Relaxed point defects in Zr2ON2 (C2/m)

Each is one defect in a periodic cell, named by the atoms that it adds and removes. Nearby atoms may have rearranged, and its site needn't be the most stable one. Unless it was free, the lattice is the bulk crystal's, which may come from another functional.

O in place of one Zr atom (N30O16Zr29, charge +5, atomic moments summing to 0.8 μB), loosely relaxed in r2SCAN:
75
Lattice="5.353 1.648 8.105 1.4864 6.592 -8.0986 -6.8394 8.24 -0.0064" pbc="T T T"
Zr -2.838 11.588 -7.109
Zr 0.894 8.313 -6.578
N -4.072 13.045 -5.809
O -3.02 13.858 -5.837
N 0.625 6.688 -5.364
N 0.492 9.978 -5.408
O -1.876 8.227 -4.996
O -1.97 11.51 -4.987
Zr 2.571 6.717 -4.289
Zr -4.268 11.439 -4.193
Zr -1.047 9.875 -4.011
Zr -0.975 6.6 -3.901
Zr -1.062 13.113 -3.934
O -3.494 13.128 -3.093
O -3.364 9.859 -3.041
N 0.988 3.228 -2.75
N 0.966 6.531 -2.846
O 2.973 8.334 -2.828
N 0.823 9.971 -2.835
N -1.537 14.938 -2.5
N -1.292 4.914 -2.363
N -1.309 11.586 -2.332
N -1.275 8.182 -2.235
Zr 0.875 8.244 -1.676
Zr 0.779 4.938 -1.6
Zr 0.799 11.633 -1.613
Zr 0.549 1.631 -1.505
Zr -2.055 10.045 -1.257
Zr -2.39 6.478 -1.24
Zr 4.273 8.302 -1.094
Zr -2.608 13.153 -1.13
N -4.375 6.429 -0.569
N 2.359 4.985 -0.216
N 2.344 8.3 -0.153
N 2.373 11.533 -0.244
O -0.126 6.646 -0.066
O 6.703 8.199 -0.113
O -0.214 9.859 -0.127
O -0.051 13.181 -0.045
O 0.382 3.131 0.091
N 4.433 6.594 0.129
N -3.511 8.363 0.072
N -4.25 9.24 0.087
N -2.349 4.906 0.23
N 4.489 9.952 0.247
N -2.561 11.423 0.218
Zr 2.538 6.605 1.109
Zr 2.593 9.949 1.133
Zr 2.405 3.354 1.23
Zr -0.669 5.042 1.481
Zr -0.425 8.264 1.454
Zr -0.688 11.583 1.485
Zr 5.89 6.649 1.592
N 1.316 11.481 2.326
N 1.366 5.032 2.38
N 1.342 8.214 2.373
N 1.343 1.849 2.483
N -1.072 6.684 2.651
N -0.911 9.858 2.689
O 3.861 6.619 2.849
N -0.846 13.172 2.773
O 3.598 3.391 3.055
Zr 0.947 3.382 3.93
Zr 0.961 6.635 3.917
Zr 1.11 9.89 3.887
Zr 4.419 4.995 4.204
O -3.485 8.406 4.161
Zr -2.31 10.082 4.158
O 2.086 8.173 4.886
O 1.73 5.029 5.118
N -0.644 6.689 5.249
N -0.452 9.92 5.358
N 4.052 3.339 5.735
Zr -0.837 8.288 6.678
Zr 2.808 4.958 6.976

O in place of one Zr atom (N30O16Zr29, charge -3, atomic moments summing to 0.8 μB), loosely relaxed in r2SCAN:
75
Lattice="5.353 1.648 8.105 1.4864 6.592 -8.0986 -6.8394 8.24 -0.0064" pbc="T T T"
Zr -2.93 11.551 -7.043
Zr 0.765 8.28 -6.562
N -4.079 13.211 -5.759
N 0.492 6.616 -5.324
N 0.474 9.92 -5.348
O -1.968 8.234 -5.067
O -2.026 11.564 -5.007
Zr -4.307 11.552 -4.285
Zr 2.495 6.631 -4.242
Zr -1.011 13.194 -3.879
Zr -1.052 6.608 -3.84
Zr -1.05 9.899 -3.844
O 3.442 8.255 -3.103
O -3.428 9.914 -3.099
O -3.583 13.199 -3.007
N 0.971 3.239 -2.813
N 0.946 6.71 -2.748
N 0.928 9.812 -2.741
N -1.301 4.884 -2.421
N -1.36 8.255 -2.379
N -1.302 11.578 -2.367
N -1.319 14.824 -2.325
Zr 0.77 4.993 -1.661
Zr 0.739 11.489 -1.592
Zr -6.149 9.899 -1.514
Zr 0.381 8.225 -1.127
Zr 4.353 8.248 -1.107
Zr -2.517 13.194 -1.1
Zr -2.453 6.593 -1.046
Zr -2.478 9.899 -1.043
N 2.362 4.97 -0.254
O -0.272 6.3 -0.344
N 2.385 8.261 -0.296
N 2.414 11.543 -0.293
N -4.415 6.635 -0.244
N -4.43 9.884 -0.24
O -0.072 10.126 -0.146
O -0.016 3.207 -0.016
O 6.716 8.261 -0.025
O 0.058 13.282 0.048
N 4.421 6.594 0.246
N -2.331 8.255 0.196
N -2.456 4.91 0.293
N 4.411 9.897 0.261
N -2.447 11.587 0.276
Zr 2.442 3.31 1.101
Zr 2.525 6.58 1.12
Zr -4.197 8.25 1.096
Zr 2.492 9.945 1.054
O 0.561 7.801 1.304
Zr -0.697 5.083 1.526
Zr 6.109 6.58 1.565
Zr -0.732 11.405 1.564
N 1.274 1.671 2.338
N 1.315 4.953 2.319
N 1.335 8.246 2.324
N 1.293 11.545 2.292
N -0.982 13.174 2.745
N -0.945 6.455 2.922
N -0.933 9.96 2.907
O 3.476 6.582 3.039
O 3.399 3.289 3.071
O -3.463 8.235 3.13
Zr 0.983 3.268 3.882
Zr 1.002 6.543 3.923
Zr 0.988 9.948 3.897
Zr 4.33 4.911 4.231
Zr -2.503 9.873 4.228
O 1.952 8.235 4.914
O 1.836 4.921 5.047
N -0.469 6.656 5.407
N -0.467 9.882 5.428
N 4.039 3.298 5.762
Zr -0.822 8.245 6.636
Zr 2.899 4.955 7.032

O in place of one Zr atom (N30O16Zr29, charge -5, atomic moments summing to 0.8 μB), loosely relaxed in r2SCAN:
75
Lattice="5.353 1.648 8.105 1.4864 6.592 -8.0986 -6.8394 8.24 -0.0064" pbc="T T T"
Zr -2.74 11.715 -6.968
Zr 0.848 8.136 -6.617
N -4.271 12.921 -5.99
N 0.323 6.611 -5.385
N 0.523 9.764 -5.339
Zr -3.387 14.587 -5.275
O -2.135 8.25 -5.115
O -1.957 11.471 -4.944
Zr -4.373 11.583 -4.31
Zr -1.121 6.666 -3.869
Zr -0.978 9.893 -3.903
Zr -1.016 13.108 -3.718
O -3.281 13.324 -3.522
O 3.631 8.39 -3.022
O -3.776 9.953 -2.978
N 0.964 3.474 -2.833
N 0.729 6.767 -2.658
N 0.966 9.895 -2.713
N -1.455 8.378 -2.588
N -1.372 4.989 -2.319
N -1.332 11.516 -2.292
N -1.398 14.827 -2.175
Zr -5.889 10.02 -1.653
Zr 0.694 5.111 -1.583
Zr 0.791 11.558 -1.53
Zr 0.377 8.283 -1.318
Zr -2.505 6.624 -1.112
Zr -2.558 9.921 -1.143
Zr 4.316 8.259 -1.001
Zr -2.408 13.204 -0.971
N -4.426 6.494 -0.488
N 2.442 4.87 -0.356
N 2.312 8.291 -0.267
N -4.392 9.834 -0.279
N 2.469 11.722 -0.262
N -1.599 8.304 -0.155
O -0.266 13.229 -0.071
O 0.1 3.218 0.022
O 6.576 8.173 -0.008
O 0.252 6.383 0.137
O 0.279 10.234 0.058
N -2.258 5.007 0.251
N 4.266 6.599 0.33
N 4.38 9.95 0.297
N -2.411 11.471 0.306
Zr 2.463 3.177 1.047
Zr 2.289 6.558 1.023
Zr 2.362 9.994 1.016
Zr -0.614 4.829 1.545
O -3.435 7.175 1.476
Zr -0.702 11.553 1.528
Zr 5.916 6.599 1.607
Zr -1.232 8.15 1.852
N 1.342 1.69 2.335
N 1.279 11.599 2.345
N 1.341 4.873 2.355
N 0.983 8.187 2.366
N -1.006 10.013 2.813
N -1.118 13.165 2.788
N -1.004 6.331 2.886
O 3.281 6.63 3.078
O 3.392 3.316 3.168
O -2.874 8.342 3.324
Zr 1.011 6.581 3.846
Zr 0.988 9.875 3.796
Zr 1.078 3.167 3.918
Zr 4.22 5.012 4.28
Zr -2.502 10.062 4.419
O 1.935 8.251 4.953
O 1.916 4.936 5.061
N -0.526 6.683 5.384
N -0.549 9.878 5.357
N 4.172 3.448 5.851
Zr -0.921 8.313 6.667
Zr 2.922 4.988 7.055

N in place of one Zr atom (N31O15Zr29, charge +1), loosely relaxed in r2SCAN:
75
Lattice="5.353 1.648 8.105 1.4864 6.592 -8.0986 -6.8394 8.24 -0.0064" pbc="T T T"
Zr -2.903 11.588 -7.059
Zr 0.753 8.251 -6.559
N -4.064 13.175 -5.793
N 0.506 6.59 -5.343
N 0.464 9.949 -5.338
O -1.903 11.58 -5.067
O -2.053 8.189 -5.034
Zr 2.536 6.602 -4.268
Zr -4.35 11.534 -4.308
Zr -1.033 6.585 -3.855
Zr -1.068 9.902 -3.845
Zr -1.142 13.191 -3.849
O 3.498 8.269 -3.103
O -3.401 9.913 -3.099
O -3.433 13.182 -3.084
N 0.964 3.262 -2.815
N 0.996 6.67 -2.751
N 0.922 9.85 -2.72
N -1.269 4.934 -2.378
N -1.349 8.233 -2.358
N -1.316 11.552 -2.378
N -1.293 14.794 -2.327
Zr 0.762 4.96 -1.594
Zr -6.15 9.855 -1.567
Zr 0.662 11.529 -1.51
Zr 0.57 8.223 -1.396
Zr -2.457 13.192 -1.068
Zr -2.431 6.649 -1.008
Zr 4.348 8.272 -1.006
Zr -2.484 9.873 -1.049
N 2.423 4.89 -0.258
N -4.433 6.635 -0.296
N -4.457 9.922 -0.262
N 2.426 11.612 -0.301
N 2.353 8.253 -0.222
O 0.065 6.392 -0.083
O 6.721 8.309 -0.06
O -0.009 13.314 -0.106
O -0.125 3.358 -0.006
O 0.08 10.114 0.013
N -2.358 11.539 0.24
N -2.412 4.994 0.311
N 4.379 6.598 0.28
N -2.387 8.279 0.256
N 4.368 9.921 0.304
Zr 2.42 6.551 1.035
Zr 2.348 9.97 1.012
Zr 2.523 3.278 1.106
Zr -4.263 8.258 1.07
Zr -0.668 5.016 1.468
Zr 6.139 6.556 1.498
Zr -0.888 11.282 1.677
N 1.06 8.185 2.343
N 1.289 1.715 2.357
N 1.325 4.883 2.382
N 1.181 11.481 2.363
N -0.307 8.15 2.509
N -0.86 6.959 2.678
N -0.979 13.167 2.716
N -0.884 9.308 2.768
O 3.909 3.107 2.885
O 3.335 6.635 3.073
O -3.537 8.218 3.138
Zr 0.919 3.268 3.89
Zr 1.219 6.495 3.967
Zr 1.199 9.922 3.96
Zr 4.361 4.914 4.252
Zr -2.623 9.803 4.313
O 1.978 4.87 5.02
O 1.937 8.212 5.021
N -0.518 6.563 5.215
N -0.529 9.913 5.248
N 4.042 3.294 5.76
Zr -0.743 8.189 6.492
Zr 2.941 4.969 7.074

N in place of one Zr atom (N31O15Zr29, charge +3), loosely relaxed in r2SCAN:
75
Lattice="5.353 1.648 8.105 1.4864 6.592 -8.0986 -6.8394 8.24 -0.0064" pbc="T T T"
Zr -2.885 11.553 -7.068
Zr 0.772 8.246 -6.548
N -4.033 13.158 -5.763
N 0.518 9.953 -5.376
N 0.549 6.568 -5.338
O -1.859 8.237 -4.972
O -1.935 11.555 -5.007
Zr -4.314 11.492 -4.282
Zr 2.533 6.61 -4.248
Zr -1.013 9.909 -3.869
Zr -0.958 6.58 -3.835
Zr -1.251 13.17 -3.789
O 3.496 8.257 -3.08
O -3.348 9.897 -3.064
O -3.419 13.169 -3.053
N 0.99 3.26 -2.821
N 0.996 6.667 -2.759
N 0.959 9.808 -2.795
N -1.254 4.904 -2.353
N -1.334 8.239 -2.318
N -1.275 11.567 -2.325
N -1.304 14.825 -2.272
Zr 0.82 11.513 -1.675
Zr 0.791 4.976 -1.61
Zr -6.114 9.848 -1.623
Zr 0.572 8.245 -1.366
Zr -2.385 6.6 -1.003
Zr 4.38 8.24 -1.022
Zr -2.404 9.891 -1.026
Zr -2.482 13.181 -1.013
N -4.48 6.576 -0.309
N -4.457 9.905 -0.296
N 2.404 11.537 -0.262
N 2.4 4.947 -0.226
O -0.071 6.418 -0.172
N 2.379 8.237 -0.237
O -0.042 10.08 -0.205
O -0.002 3.356 0.046
O 0.02 13.12 -0.002
N -2.489 8.249 0.24
N -2.425 4.942 0.321
N 4.424 6.596 0.32
N 4.423 9.89 0.295
N -2.431 11.537 0.339
Zr -4.401 8.236 1.02
Zr 2.46 3.277 1.068
Zr 2.483 6.61 1.122
Zr 2.477 9.879 1.107
Zr -0.58 11.557 1.31
Zr -0.609 4.916 1.357
Zr 6.176 6.58 1.52
N 1.287 1.677 2.346
N -1.063 8.252 2.324
N 1.25 5.069 2.423
N -1.078 7.076 2.41
N -1.069 9.431 2.416
N 1.268 11.401 2.397
N 1.545 8.249 2.465
N -0.945 13.116 2.694
O 3.404 3.288 3.112
O 3.468 6.577 3.142
O -3.543 8.244 3.165
Zr 1.002 3.319 3.851
Zr 1.258 6.593 3.964
Zr 1.281 9.894 3.973
Zr 4.379 4.923 4.219
Zr -2.764 9.895 4.282
O 1.845 4.929 5.125
N -0.59 6.606 5.055
N -0.575 9.907 5.091
O 1.927 8.237 5.157
N 4.044 3.3 5.808
Zr -0.723 8.241 6.375
Zr 2.901 4.944 7.038
O -1.494 9.899 8.046

N in place of one Zr atom (N31O15Zr29, charge -1), loosely relaxed in r2SCAN:
75
Lattice="5.353 1.648 8.105 1.4864 6.592 -8.0986 -6.8394 8.24 -0.0064" pbc="T T T"
Zr -2.882 11.518 -7.043
Zr 0.933 8.317 -6.688
N -3.971 13.089 -5.903
N 0.483 9.801 -5.363
N 0.551 6.645 -5.15
O -2.031 8.199 -5.017
O -1.929 11.491 -5.003
Zr -4.187 11.672 -4.255
N 1.198 7.148 -4.089
Zr -1.347 6.561 -3.818
Zr -1.045 9.858 -3.847
Zr -1.084 13.163 -3.816
O -3.427 9.89 -3.094
N 0.884 6.63 -2.951
O 3.649 8.394 -3.001
O -3.244 13.007 -3.022
N 1.01 3.369 -2.818
N 0.978 9.81 -2.762
N -1.333 4.924 -2.319
N -1.329 8.203 -2.344
N -1.223 11.461 -2.319
N -1.275 14.818 -2.316
Zr -5.994 9.907 -1.656
Zr 0.701 4.933 -1.573
Zr 0.773 11.525 -1.613
Zr 0.599 8.339 -1.365
Zr -2.503 9.888 -1.078
Zr -2.445 13.191 -1.078
Zr -2.469 6.581 -1.002
Zr 4.418 8.232 -1.043
N 2.411 4.977 -0.34
N -4.403 6.607 -0.294
N 2.418 8.22 -0.306
N -4.415 9.881 -0.305
N 2.42 11.498 -0.298
O 0.023 3.311 -0.059
O -0.048 6.567 -0.082
O 6.832 8.23 0.013
O 0.024 9.857 -0.002
O 0.013 13.215 0.009
N -2.398 4.911 0.284
N 4.452 6.593 0.34
N -2.402 8.252 0.27
N 4.447 9.876 0.311
N -2.382 11.537 0.258
Zr 2.466 6.578 1.042
Zr 2.499 3.318 1.074
Zr 2.463 9.878 1.053
Zr -4.38 8.246 1.224
Zr -0.687 11.58 1.548
Zr -0.697 4.905 1.57
Zr -0.608 14.816 1.56
Zr -0.921 8.239 1.732
N 1.416 1.757 2.148
N 1.321 4.922 2.263
N 1.204 8.217 2.316
N 1.323 11.542 2.285
N -0.962 6.473 2.825
N -0.955 9.991 2.811
N -0.987 13.229 2.764
O -3.027 8.232 2.925
O 3.435 3.309 3.101
O 3.338 6.587 3.089
Zr 1.053 6.509 3.807
Zr 1.05 9.913 3.797
Zr 1.116 3.032 3.882
Zr 4.285 4.92 4.255
Zr -2.552 9.884 4.29
O 1.943 4.884 5
O 1.955 8.209 4.989
N -0.486 6.597 5.318
N -0.486 9.858 5.305
N 4.163 3.354 5.807
Zr -0.732 8.238 6.554
Zr 2.887 4.922 7.015

N in place of one Zr atom (N31O15Zr29, charge -3), loosely relaxed in r2SCAN:
75
Lattice="5.353 1.648 8.105 1.4864 6.592 -8.0986 -6.8394 8.24 -0.0064" pbc="T T T"
Zr -2.842 11.547 -6.994
Zr 0.817 8.203 -6.509
N -3.98 13.091 -5.943
N 0.143 6.626 -5.406
N 0.49 9.833 -5.319
O -2.124 8.318 -5.032
O -1.868 11.52 -5.029
Zr -4.26 11.759 -4.223
Zr -1.381 6.594 -4.036
Zr -1.02 9.867 -3.82
Zr -1.042 13.163 -3.808
N 1.655 5.812 -3.382
O -3.378 9.895 -3.089
O 3.659 8.42 -3.019
O -3.114 12.946 -2.992
N 1.004 3.226 -2.807
N 1.027 9.859 -2.763
N 1.364 6.774 -2.72
N -1.243 5.023 -2.418
N -1.24 8.138 -2.423
N -1.201 11.428 -2.295
N -1.272 14.832 -2.336
Zr -6.089 9.912 -1.56
Zr 0.775 11.513 -1.578
Zr 0.724 4.958 -1.549
Zr 0.637 8.274 -1.408
Zr -2.483 6.595 -1.098
Zr -2.527 9.888 -1.086
Zr 4.414 8.246 -1.049
Zr -2.379 13.165 -1.035
N 2.44 4.93 -0.324
N -4.403 6.61 -0.304
N 2.435 8.233 -0.303
N -4.424 9.858 -0.275
N 2.435 11.553 -0.274
O -0.018 3.328 -0.069
O -0.098 13.172 -0.072
O 6.782 8.206 0.015
O 0.107 9.874 0.028
O 0.032 6.604 0.074
N -2.367 4.964 0.232
N -2.374 8.239 0.219
N 4.423 6.579 0.305
N 4.422 9.912 0.295
N -2.395 11.486 0.277
Zr 2.436 6.564 1.016
Zr 2.42 9.9 1.032
Zr 2.475 3.283 1.085
Zr -4.386 8.234 1.245
Zr -0.694 4.895 1.55
Zr 6.15 6.683 1.595
Zr -0.702 11.633 1.564
Zr -0.872 8.241 1.681
N 1.362 1.727 2.205
N 1.3 4.883 2.285
N 1.227 8.251 2.321
N 1.284 11.636 2.306
N -0.94 6.5 2.81
N -0.95 9.997 2.8
N -1.036 13.271 2.765
O -3.023 8.232 2.907
O 3.437 3.316 3.099
O 3.234 6.528 3.077
Zr 1.035 6.541 3.804
Zr 1.02 9.978 3.814
Zr 1.13 3.127 3.885
Zr 4.305 4.945 4.285
Zr -2.549 9.892 4.289
O 1.965 4.94 5.027
O 1.89 8.247 4.978
N -0.496 6.596 5.325
N -0.51 9.882 5.334
N 4.11 3.359 5.823
Zr -0.742 8.241 6.567
Zr 2.908 4.931 7.043

N in place of one Zr atom (N31O15Zr29, charge -5), loosely relaxed in r2SCAN:
75
Lattice="5.353 1.648 8.105 1.4864 6.592 -8.0986 -6.8394 8.24 -0.0064" pbc="T T T"
O -5.294 14.824 -7.995
Zr -2.899 11.524 -7.025
Zr 0.795 8.125 -6.466
N -4.006 13.002 -5.893
N -0.054 6.488 -5.522
N 0.473 9.815 -5.318
N 2.48 7.595 -5.14
O -1.908 11.503 -5.005
O -2.09 8.282 -4.946
Zr -4.228 11.671 -4.243
Zr -1.161 6.56 -3.84
Zr -1.073 9.863 -3.819
Zr -1.054 13.157 -3.817
O -3.397 9.924 -3.102
O -3.209 12.998 -3.045
O 3.645 8.414 -2.872
N 1.002 3.334 -2.807
N 0.758 6.596 -2.806
N 0.99 9.811 -2.789
N -1.373 4.872 -2.308
N -1.368 8.28 -2.275
N -1.214 11.472 -2.303
N -1.249 14.814 -2.304
Zr 0.663 5.005 -1.604
Zr 0.663 8.156 -1.558
Zr -6.047 9.958 -1.562
Zr 0.788 11.466 -1.595
Zr -2.442 13.183 -1.101
Zr -2.483 6.609 -1.009
Zr 4.392 8.253 -1
Zr -2.441 9.872 -1.036
N 2.41 5.005 -0.362
N -4.373 9.896 -0.358
N -4.418 6.627 -0.262
N 2.421 11.499 -0.273
N 2.393 8.234 -0.247
O -0.032 3.342 -0.069
O -0.07 6.591 -0.004
O -0.027 9.908 0.028
O 0.029 13.148 -0.038
N -2.413 4.94 0.298
N 4.442 6.548 0.284
N -2.436 8.241 0.327
N 4.422 9.898 0.331
N -2.396 11.573 0.284
Zr 2.482 3.363 1.001
Zr 2.488 6.585 1.068
Zr 2.46 9.875 1.085
Zr -4.484 8.256 1.304
Zr -0.671 11.551 1.542
Zr -0.693 4.84 1.554
Zr 6.146 6.609 1.613
Zr -0.89 8.216 1.705
N 1.398 1.895 1.957
N 1.326 4.92 2.245
N 1.313 11.558 2.31
N 1.227 8.224 2.351
N -0.945 6.461 2.82
N -0.945 9.969 2.835
N -1.058 13.179 2.764
O -3.027 8.235 2.963
O 3.376 3.237 3.167
O 3.236 6.479 3.167
Zr 1.072 6.505 3.819
Zr 1.135 3.014 3.868
Zr 1.068 9.917 3.853
Zr 4.265 4.91 4.275
Zr -2.53 9.872 4.342
O 1.925 8.228 5.039
O 1.897 4.857 5.052
N -0.477 6.582 5.334
N -0.495 9.887 5.364
N 4.132 3.346 5.853
Zr -0.712 8.21 6.571
Zr 2.906 4.931 7.041

N in place of one Zr atom (N31O15Zr29, charge +2, atomic moments summing to 0.7 μB), loosely relaxed in r2SCAN:
75
Lattice="5.353 1.648 8.105 1.4864 6.592 -8.0986 -6.8394 8.24 -0.0064" pbc="T T T"
Zr -2.877 11.562 -7.061
Zr 0.77 8.246 -6.535
N -4.042 13.155 -5.763
N 0.503 9.951 -5.374
N 0.538 6.571 -5.333
O -1.892 8.217 -5.002
O -1.94 11.549 -5.008
Zr 2.541 6.602 -4.269
Zr -4.318 11.503 -4.293
Zr -1.022 9.895 -3.851
Zr -0.959 6.586 -3.814
Zr -1.25 13.162 -3.782
O 3.5 8.253 -3.077
O -3.353 9.908 -3.055
O -3.412 13.168 -3.045
N 0.994 3.26 -2.823
N 1.016 6.662 -2.763
N 0.967 9.803 -2.798
N -1.251 4.907 -2.367
N -1.321 8.226 -2.342
N -1.262 11.558 -2.331
N -1.304 14.818 -2.276
Zr 0.826 11.508 -1.684
Zr 0.797 4.978 -1.614
Zr -6.12 9.847 -1.619
Zr 0.576 8.242 -1.384
Zr -2.405 6.625 -0.997
Zr 4.367 8.238 -1.014
Zr -2.421 9.871 -1.009
Zr -2.477 13.173 -1.012
N -4.489 6.563 -0.319
N -4.465 9.924 -0.301
N 2.405 11.553 -0.259
N 2.404 4.934 -0.226
O -0.054 6.412 -0.169
N 2.386 8.239 -0.223
O -0.023 10.08 -0.197
O -0.014 3.366 0.043
O 0.007 13.114 -0.011
N -2.477 8.245 0.235
N -2.424 4.952 0.32
N 4.43 6.585 0.31
N 4.433 9.899 0.289
N -2.426 11.527 0.345
Zr -4.37 8.237 0.997
Zr 2.466 3.271 1.074
Zr 2.505 6.594 1.105
Zr 2.502 9.898 1.084
Zr -0.612 4.915 1.349
Zr -0.573 11.563 1.301
Zr 6.176 6.587 1.528
N 1.284 1.68 2.343
N 1.24 5.06 2.433
N -1.069 7.072 2.434
N -1.058 8.249 2.353
N -1.06 9.427 2.441
N 1.258 11.409 2.409
N 1.525 8.25 2.459
N -0.959 13.123 2.689
O 3.404 3.292 3.11
O 3.432 6.597 3.126
O -3.537 8.246 3.155
Zr 0.996 3.308 3.835
Zr 1.261 6.56 3.987
Zr 1.286 9.928 3.997
Zr 4.386 4.931 4.227
Zr -2.773 9.897 4.294
O 1.825 4.923 5.144
N -0.587 6.609 5.057
O 1.913 8.234 5.137
N -0.57 9.913 5.096
N 4.045 3.317 5.798
Zr -0.723 8.245 6.376
Zr 2.905 4.948 7.047
O -1.494 9.901 8.039

N in place of one Zr atom (N31O15Zr29, charge -2, atomic moments summing to 0.7 μB), loosely relaxed in r2SCAN:
75
Lattice="5.353 1.648 8.105 1.4864 6.592 -8.0986 -6.8394 8.24 -0.0064" pbc="T T T"
Zr -2.88 11.514 -7.042
Zr 0.907 8.301 -6.647
N -3.972 13.081 -5.912
N 0.48 9.83 -5.368
N 0.487 6.615 -5.191
O -2.037 8.225 -5.004
O -1.935 11.503 -5
Zr -4.195 11.68 -4.253
N 1.113 7.236 -4.102
Zr -1.273 6.579 -3.82
Zr -1.044 9.865 -3.848
Zr -1.075 13.168 -3.82
O -3.43 9.901 -3.098
O 3.629 8.388 -2.991
O -3.241 13.007 -3.023
N 0.892 6.583 -2.949
N 1.008 3.355 -2.817
N 0.984 9.848 -2.762
N -1.329 4.911 -2.314
N -1.335 8.241 -2.326
N -1.227 11.471 -2.315
N -1.276 14.819 -2.32
Zr 0.718 4.993 -1.627
Zr -6.008 9.929 -1.634
Zr 0.762 11.548 -1.594
Zr 0.631 8.32 -1.435
Zr -2.488 9.878 -1.079
Zr -2.446 13.18 -1.079
Zr -2.465 6.58 -1.012
Zr 4.415 8.227 -1.041
N 2.408 4.966 -0.337
N -4.401 6.598 -0.3
N 2.418 8.21 -0.3
N -4.407 9.869 -0.309
N 2.427 11.491 -0.298
O -0.055 6.566 -0.073
O 0.01 3.264 -0.04
O 0.024 9.826 -0.003
O 0.015 13.175 -0.014
O -0.011 16.451 0.014
N -2.397 4.909 0.287
N 4.454 6.581 0.333
N -2.41 8.242 0.277
N 4.442 9.865 0.314
N -2.384 11.529 0.264
Zr 2.475 6.57 1.046
Zr 2.493 3.306 1.067
Zr 2.459 9.87 1.054
Zr -4.384 8.241 1.226
Zr -0.674 4.914 1.549
Zr -0.686 11.586 1.55
Zr 6.214 6.61 1.598
Zr -0.898 8.242 1.709
N 1.412 1.751 2.147
N 1.332 4.919 2.267
N 1.218 8.218 2.317
N 1.322 11.542 2.283
N -0.952 6.479 2.817
N -0.948 9.983 2.812
N -0.993 13.222 2.764
O -3.035 8.233 2.928
O 3.432 3.298 3.105
O 3.339 6.584 3.093
Zr 1.071 6.515 3.812
Zr 1.061 9.915 3.81
Zr 1.106 3.023 3.882
Zr 4.283 4.928 4.259
Zr -2.545 9.886 4.291
O 1.956 4.884 4.998
O 1.973 8.218 4.989
N -0.479 6.606 5.319
N -0.485 9.867 5.317
N 4.153 3.344 5.808
Zr -0.737 8.249 6.564
Zr 2.899 4.917 7.023

N in place of one Zr atom (N31O15Zr29, charge -4, atomic moments summing to 0.7 μB), loosely relaxed in r2SCAN:
75
Lattice="5.353 1.648 8.105 1.4864 6.592 -8.0986 -6.8394 8.24 -0.0064" pbc="T T T"
Zr -2.847 11.546 -6.978
Zr 0.825 8.254 -6.551
N -3.972 13.105 -5.945
N 0.073 6.695 -5.535
N 0.487 9.866 -5.328
O -2.101 8.304 -4.983
O -1.874 11.544 -5.011
Zr -4.28 11.825 -4.181
Zr -1.19 6.598 -3.926
Zr -1.051 9.885 -3.828
Zr -1.024 13.173 -3.805
N 1.339 5.608 -3.497
O -3.381 9.941 -3.092
O 3.614 8.399 -3.009
O -3.115 12.992 -2.992
N 1.05 6.698 -2.91
N 0.988 3.17 -2.796
N 1.023 9.836 -2.787
N -1.298 4.951 -2.334
N -1.311 8.23 -2.332
N -1.194 11.443 -2.295
N -1.258 14.832 -2.332
Zr 0.712 4.941 -1.56
Zr -6.082 9.866 -1.553
Zr 0.787 11.472 -1.581
Zr 0.679 8.178 -1.529
Zr -2.476 6.6 -1.064
Zr 4.398 8.253 -1.054
Zr -2.489 9.876 -1.076
Zr -2.375 13.167 -1.037
N 2.444 4.947 -0.328
N -4.397 6.609 -0.301
N 2.423 8.23 -0.291
N -4.407 9.865 -0.283
N 2.433 11.556 -0.276
O -0.009 3.313 -0.056
O -0.081 13.175 -0.069
O 0.019 6.595 0.021
O 6.817 8.213 0.02
O 0.101 9.869 0.02
N -2.374 4.959 0.279
N 4.443 6.583 0.299
N -2.391 8.242 0.268
N 4.417 9.92 0.273
N -2.383 11.499 0.288
Zr 2.476 6.578 1.034
Zr 2.434 9.892 1.039
Zr 2.487 3.292 1.071
Zr -4.383 8.243 1.251
Zr -0.676 4.927 1.555
Zr 6.152 6.715 1.621
Zr -0.674 11.639 1.563
Zr -0.838 8.275 1.671
N 1.372 1.745 2.198
N 1.331 4.914 2.281
N 1.246 8.259 2.319
N 1.314 11.623 2.3
N -0.917 6.531 2.81
N -0.934 10.007 2.812
N -1.046 13.268 2.752
O -3.036 8.241 2.936
O 3.432 3.305 3.11
O 3.284 6.558 3.122
Zr 1.084 6.569 3.813
Zr 1.07 9.986 3.829
Zr 1.138 3.128 3.873
Zr 4.311 4.931 4.283
Zr -2.534 9.887 4.294
O 1.958 4.917 5.019
O 1.964 8.248 4.985
N -0.469 6.581 5.331
N -0.48 9.851 5.339
N 4.106 3.322 5.823
Zr -0.735 8.209 6.582
Zr 2.905 4.954 7.038
